Relaxed structures: P4mm PbTiO3(100) on Pnma SrHfO3(010)

2 cells of PbTiO3(100) on 1 of SrHfO3(010), with [01-1] along [001]; the film is strained by +4.8% and −1.3% in the plane and −1.3% along its normal. The learned potential PET-MAD placed the film on the substrate, for up to three pairs of terminations. DFT then relaxed up to 6 Å on each side of the interface, with the rest of the substrate held and the rest of the film rigid, and the same atoms of each slab alone.

The strained slab of P4mm PbTiO3(100) alone (30 O, 10 Pb and 10 Ti atoms), relaxed in r2SCAN+rVV10:
50
Lattice="5.7614 0 0 0 5.779 0 0 0 30.72" pbc="T T F"
O 4.306 1.36 6.739
O 4.335 4.249 6.742
O 1.371 1.322 6.792
O 1.508 4.211 6.789
Ti 5.697 0.204 6.885
Ti 2.939 3.092 6.886
Pb 2.8 0.272 8.517
Pb 0.062 3.162 8.51
O 2.919 2.779 8.671
O 5.729 5.669 8.671
Ti 5.723 0.237 10.63
O 1.433 1.35 10.588
O 4.339 1.381 10.612
Ti 2.884 3.127 10.629
O 1.464 4.244 10.567
O 4.316 4.269 10.631
Pb 2.776 0.359 12.513
O 2.923 2.749 12.515
Pb 5.656 3.249 12.513
O 0.042 5.639 12.515
Ti 5.729 0.225 14.434
O 1.463 1.347 14.436
O 4.33 1.337 14.438
Ti 2.849 3.114 14.434
O 1.45 4.226 14.438
O 4.344 4.236 14.436
Pb 2.776 0.359 16.359
O 2.923 2.749 16.36
Pb 5.656 3.249 16.359
O 0.042 5.639 16.36
Ti 5.729 0.225 18.279
O 1.463 1.347 18.282
O 4.33 1.337 18.283
Ti 2.849 3.114 18.279
O 1.45 4.226 18.283
O 4.344 4.236 18.282
Pb 2.838 0.376 20.152
O 2.897 2.737 20.183
Pb 5.719 3.265 20.152
O 0.016 5.626 20.183
O 1.486 1.325 22.138
O 4.282 1.326 22.144
O 1.401 4.215 22.144
O 4.367 4.215 22.138
Ti 5.755 0.209 22.167
Ti 2.874 3.099 22.167
Pb 2.88 0.507 23.912
Pb 5.761 3.397 23.912
O 2.881 2.743 23.983
O 0.001 5.633 23.983

The interface (10 Hf, 60 O, 10 Pb, 10 Sr and 10 Ti atoms), relaxed in r2SCAN+rVV10:
100
Lattice="5.7614 0 0 0 5.779 0 0 0 51.2" pbc="T T F"
O 3.241 2.734 6.699
O 5.402 5.622 6.698
Sr 2.999 0.218 6.838
Sr 5.648 3.11 6.842
O 1.177 1.712 8.461
O 1.706 4.602 8.461
Hf 0.015 0.022 8.694
Hf 2.866 2.91 8.694
O 4.068 1.192 8.982
O 4.577 4.08 8.982
O 0.386 0.096 10.777
Sr 5.743 2.741 10.794
O 2.497 2.986 10.777
Sr 2.902 5.629 10.793
O 4.139 1.263 12.517
O 4.503 4.152 12.517
Hf 0 0 12.809
Hf 2.881 2.889 12.809
O 1.258 1.627 13.1
O 1.622 4.516 13.1
Sr 2.851 0.141 14.845
O 3.273 2.81 14.845
Sr 0.03 3.031 14.845
O 5.369 5.7 14.845
O 1.258 1.627 16.59
O 1.622 4.516 16.59
Hf 0 0 16.882
Hf 2.881 2.889 16.882
O 4.139 1.263 17.173
O 4.503 4.152 17.173
O 0.393 0.079 18.918
Sr 5.731 2.748 18.918
O 2.488 2.969 18.918
Sr 2.91 5.638 18.918
O 4.097 1.227 20.681
O 4.524 4.126 20.741
Hf 2.852 2.868 20.952
Hf 0.012 5.773 20.953
O 1.184 1.698 21.129
O 1.658 4.558 21.279
Sr 2.896 0.08 23.037
O 5.484 0.149 22.99
O 3.173 2.709 22.993
Sr 5.708 2.872 23.016
O 1.427 1.479 24.659
O 4.307 4.361 24.773
Hf 5.709 0.006 25.027
Hf 2.861 2.885 25.023
O 1.494 4.418 25.282
O 4.373 1.523 25.406
O 0.148 0.108 27.172
O 3.003 3 27.171
Ti 4.568 1.829 27.346
Ti 1.691 4.702 27.331
O 2.987 0.086 27.431
O 0.11 2.99 27.433
O 4.49 1.457 29.217
Pb 1.58 1.927 29.162
O 1.61 4.356 29.204
Pb 4.466 4.821 29.162
O 0.19 0.067 31.109
O 3.057 0.057 31.134
Ti 4.471 1.817 31.135
O 0.178 2.945 31.13
O 3.067 2.957 31.106
Ti 1.592 4.705 31.131
O 4.534 1.448 33.04
Pb 1.506 1.947 33.039
O 1.654 4.337 33.04
Pb 4.387 4.837 33.039
O 0.18 0.035 34.963
O 3.074 0.045 34.962
Ti 4.46 1.812 34.959
O 0.194 2.935 34.962
O 3.061 2.925 34.963
Ti 1.579 4.702 34.959
O 4.534 1.448 36.886
Pb 1.506 1.947 36.884
O 1.654 4.337 36.886
Pb 4.387 4.837 36.884
O 0.18 0.035 38.809
O 3.074 0.045 38.807
Ti 4.46 1.812 38.805
O 0.194 2.935 38.807
O 3.061 2.925 38.809
Ti 1.579 4.702 38.805
O 4.508 1.435 40.709
Pb 1.569 1.963 40.677
O 1.627 4.325 40.709
Pb 4.449 4.853 40.677
O 0.132 0.024 42.669
O 3.097 0.024 42.663
Ti 4.486 1.798 42.693
O 0.217 2.913 42.663
O 3.012 2.914 42.669
Ti 1.605 4.687 42.693
Pb 1.611 2.095 44.438
Pb 4.491 4.985 44.438
O 4.493 1.442 44.508
O 1.612 4.331 44.508

The interface (10 Hf, 60 O, 10 Pb, 10 Sr and 10 Ti atoms), relaxed in r2SCAN+rVV10:
100
Lattice="5.7614 0 0 0 5.779 0 0 0 51.2" pbc="T T F"
O 3.241 2.734 6.767
O 5.402 5.622 6.767
Sr 2.999 0.218 6.907
Sr 5.648 3.11 6.911
O 1.177 1.712 8.529
O 1.706 4.602 8.53
Hf 0.015 0.022 8.763
Hf 2.866 2.91 8.763
O 4.068 1.192 9.05
O 4.577 4.08 9.05
O 0.386 0.096 10.846
O 2.497 2.986 10.846
Sr 5.743 2.741 10.862
Sr 2.902 5.629 10.861
O 4.139 1.263 12.585
O 4.503 4.152 12.585
Hf 0 0 12.877
Hf 2.881 2.889 12.877
O 1.258 1.627 13.168
O 1.622 4.516 13.168
Sr 2.851 0.141 14.913
O 3.273 2.81 14.913
Sr 0.03 3.031 14.913
O 5.369 5.7 14.913
O 1.258 1.627 16.659
O 1.622 4.516 16.659
Hf 0 0 16.95
Hf 2.881 2.889 16.95
O 4.139 1.263 17.241
O 4.503 4.152 17.241
O 0.393 0.079 18.987
Sr 5.731 2.748 18.987
O 2.488 2.969 18.987
Sr 2.91 5.638 18.987
O 4.125 1.249 20.737
O 4.517 4.138 20.736
Hf 0.004 0.001 21.02
Hf 2.876 2.891 21.02
O 1.242 1.644 21.31
O 1.639 4.533 21.309
Sr 2.857 0.157 23.072
O 3.255 2.804 23.059
Sr 0.021 3.046 23.072
O 5.387 5.691 23.059
O 1.284 1.59 24.806
O 1.596 4.48 24.807
Hf 5.759 0.04 25.077
Hf 2.88 2.929 25.076
O 4.082 1.191 25.257
O 4.559 4.081 25.259
Pb 2.959 0.276 27.214
O 2.752 2.719 27.181
Pb 5.673 3.165 27.213
O 0.135 5.608 27.181
O 4.333 1.278 29.009
O 4.32 4.165 29.017
Ti 0.047 0.17 29.077
Ti 2.818 3.059 29.077
O 1.451 1.339 29.162
O 1.441 4.23 29.152
Pb 2.87 0.31 31.019
O 2.95 2.703 31.006
Pb 5.674 3.199 31.012
O 5.732 5.593 31.006
Ti 5.732 0.178 32.916
O 1.466 1.3 32.918
O 4.333 1.29 32.92
Ti 2.851 3.067 32.916
O 1.452 4.179 32.92
O 4.346 4.189 32.918
Pb 2.778 0.312 34.841
O 2.925 2.703 34.842
Pb 5.659 3.202 34.841
O 0.045 5.592 34.842
Ti 5.732 0.178 36.761
O 1.466 1.3 36.764
O 4.333 1.29 36.765
Ti 2.851 3.067 36.761
O 1.452 4.179 36.765
O 4.346 4.189 36.764
Pb 2.778 0.312 38.686
O 2.925 2.703 38.688
Pb 5.659 3.202 38.686
O 0.045 5.592 38.688
Ti 5.746 0.19 40.571
O 1.438 1.316 40.581
O 4.342 1.316 40.6
Ti 2.866 3.079 40.571
O 1.462 4.206 40.6
O 4.319 4.206 40.581
O 2.886 2.732 42.526
O 0.005 5.621 42.526
Pb 2.882 0.239 42.685
Pb 0.001 3.129 42.685
Ti 0.002 0.162 44.314
Ti 2.883 3.051 44.314
O 1.415 1.307 44.436
O 4.355 1.305 44.437
O 1.475 4.194 44.437
O 4.295 4.197 44.436

The strained slab of P4mm PbTiO3(100) alone (30 O, 10 Pb and 10 Ti atoms), relaxed in r2SCAN+rVV10:
50
Lattice="5.7614 0 0 0 5.779 0 0 0 30.24" pbc="T T F"
O 3.125 2.715 6.516
O 5.513 5.605 6.514
Pb 3.065 0.45 6.556
Pb 5.575 3.341 6.556
Ti 0.03 0.171 8.329
O 1.443 1.365 8.284
Ti 2.835 3.059 8.328
O 1.443 4.258 8.27
O 4.255 1.227 8.43
O 4.39 4.117 8.433
Pb 2.85 0.33 10.334
O 2.871 2.711 10.3
Pb 5.695 3.216 10.337
O 0.045 5.598 10.3
Ti 5.729 0.187 12.206
O 1.463 1.309 12.209
O 4.33 1.299 12.21
Ti 2.848 3.077 12.206
O 1.449 4.189 12.21
O 4.343 4.199 12.209
Pb 2.775 0.322 14.131
O 2.923 2.712 14.133
Pb 5.656 3.211 14.131
O 0.042 5.601 14.133
Ti 5.729 0.187 16.052
O 1.463 1.309 16.054
O 4.33 1.299 16.056
Ti 2.848 3.077 16.052
O 1.449 4.189 16.056
O 4.343 4.199 16.054
Pb 2.775 0.322 17.977
O 2.923 2.712 17.978
Pb 5.656 3.211 17.977
O 0.042 5.601 17.978
Ti 5.743 0.199 19.862
O 1.435 1.326 19.872
O 4.339 1.326 19.891
Ti 2.863 3.089 19.862
O 1.459 4.215 19.891
O 4.316 4.215 19.872
O 2.883 2.741 21.816
O 0.003 5.631 21.816
Pb 2.879 0.249 21.975
Pb 5.759 3.138 21.975
Ti 5.76 0.171 23.604
Ti 2.88 3.061 23.604
O 1.412 1.317 23.727
O 4.352 1.315 23.727
O 1.472 4.204 23.727
O 4.293 4.206 23.727
